Relaxed structures from a DFT study of the aqueous oxidation of the Si-H bond of Si(GeH3)3-H (a cluster model of SiGe) by H2O2; 3 further explicit waters

They can include metastable forms and fragments. Learned potentials proposed many of the starting structures.

The reactants' complex (3 Ge, 18 H, 5 O and 1 Si atoms, singlet), relaxed in B3LYP-D4 in a continuum of water:
27
pbc="F F F"
Ge -1.457 -2.948 1.772
Si -0.91 -1.058 0.414
Ge -0.801 -1.701 -1.886
Ge -2.552 0.66 0.683
H 0.416 -0.53 0.829
O 2.761 1.209 1.67
O 3.587 1.634 0.565
O 0.408 2.061 -1.448
O 0.625 2.766 1.18
O 2.473 0.184 -1.484
H -2.83 -3.515 1.356
H -0.408 -4.07 1.617
H -1.53 -2.564 3.265
H -0.783 -0.462 -2.807
H 0.468 -2.532 -2.174
H -2.029 -2.556 -2.263
H -2.521 1.647 -0.504
H -2.304 1.465 1.978
H -3.967 0.051 0.759
H 1.951 1.785 1.564
H -0.165 2.487 1.669
H 3.251 1.077 -0.182
H 1.071 1.339 -1.532
H -0.436 1.661 -1.708
H 0.448 2.518 0.236
H 2.247 -0.734 -1.263
H 2.985 0.126 -2.307

An intermediate (3 Ge, 18 H, 5 O and 1 Si atoms, singlet), relaxed in B3LYP-D4 in a continuum of water:
27
pbc="F F F"
Ge -1.259 0.282 -1.535
Si 0.417 1.352 -0.175
Ge 0.586 3.326 -1.744
Ge 2.702 0.723 -0.517
H 0.095 2.264 0.965
O 0.099 -0.124 1.076
O 0.833 0.033 2.323
O -1.609 -3.368 1.232
O 0.638 -2.649 0.428
O -2.268 -1.043 1.868
H -0.845 0.395 -3.022
H -2.612 1.024 -1.402
H -1.544 -1.212 -1.256
H 1.509 4.478 -1.22
H -0.764 4.074 -2.015
H 1.13 3.075 -3.188
H 2.933 0.41 -2.016
H 3.172 -0.519 0.278
H 3.675 1.876 -0.168
H 0.52 -1.669 0.606
H 0.395 0.803 2.732
H -1.976 -2.42 1.535
H -1.526 -3.932 2.022
H 0.731 -2.732 -0.534
H -0.632 -3.158 0.866
H -2.974 -0.696 1.3
H -1.426 -0.593 1.56
